Relaxed point defects in SrZr4N6 (P2/m)

Each is one defect in a periodic cell, named by the atoms that it adds and removes. Nearby atoms may have rearranged, and its site needn't be the most stable one. Unless it was free, the lattice is the bulk crystal's, which may come from another functional.

One interstitial He atom (HeN30Sr5Zr20), relaxed in r2SCAN with the lattice free:
56
Lattice="-5.6441 6.6055 0.064 -0.141 3.3026 8.7348 11.0063 9.908 17.3414" pbc="T T T"
N -3.9 6.604 2.074
Zr 0.885 1.651 3.019
N -0.072 3.303 4.388
N -2.895 8.256 4.418
Zr -1.033 4.954 5.754
Zr -1.033 8.254 5.754
Zr 1.836 3.302 5.881
Zr -3.81 6.605 5.936
N 0.844 4.953 6.841
N -1.894 6.604 6.757
N -1.891 9.907 6.76
N -4.801 8.255 6.903
Sr -0.137 6.606 8.755
Sr -0.145 9.907 8.753
N 4.511 8.255 10.601
N 1.603 6.605 10.746
N -1.132 8.255 10.668
N 1.602 9.907 10.745
N -1.133 11.559 10.666
Zr 3.518 6.604 11.561
Zr -2.125 9.907 11.624
Zr 3.519 9.907 11.56
Zr 0.744 8.257 11.753
Zr 0.744 11.559 11.752
N 2.607 8.255 13.088
N -0.214 9.907 13.12
N 5.427 9.905 13.053
N 2.606 11.558 13.088
N -0.216 13.209 13.12
Zr 4.47 8.254 14.423
Zr 4.47 11.558 14.422
Zr 7.337 9.906 14.543
Zr 1.696 9.907 14.615
Zr 1.695 13.21 14.617
N 3.611 9.906 15.43
N 3.611 13.21 15.431
N 6.346 8.256 15.509
N 6.342 11.558 15.494
N 0.703 11.558 15.575
Sr 5.35 9.905 17.421
He 8.181 11.558 17.391
Sr 5.351 13.209 17.421
Sr 5.366 16.512 17.426
N 10.019 11.558 19.288
N 4.371 14.861 19.337
N 7.108 9.907 19.42
N 7.108 13.208 19.419
Zr 9.024 13.211 20.24
Zr 3.38 16.512 20.305
Zr 6.247 11.557 20.423
Zr 6.247 14.859 20.42
N 8.109 11.558 21.761
N 8.111 14.861 21.756
N 5.288 16.512 21.791
Zr 4.329 18.165 23.162
N 9.112 13.211 24.099
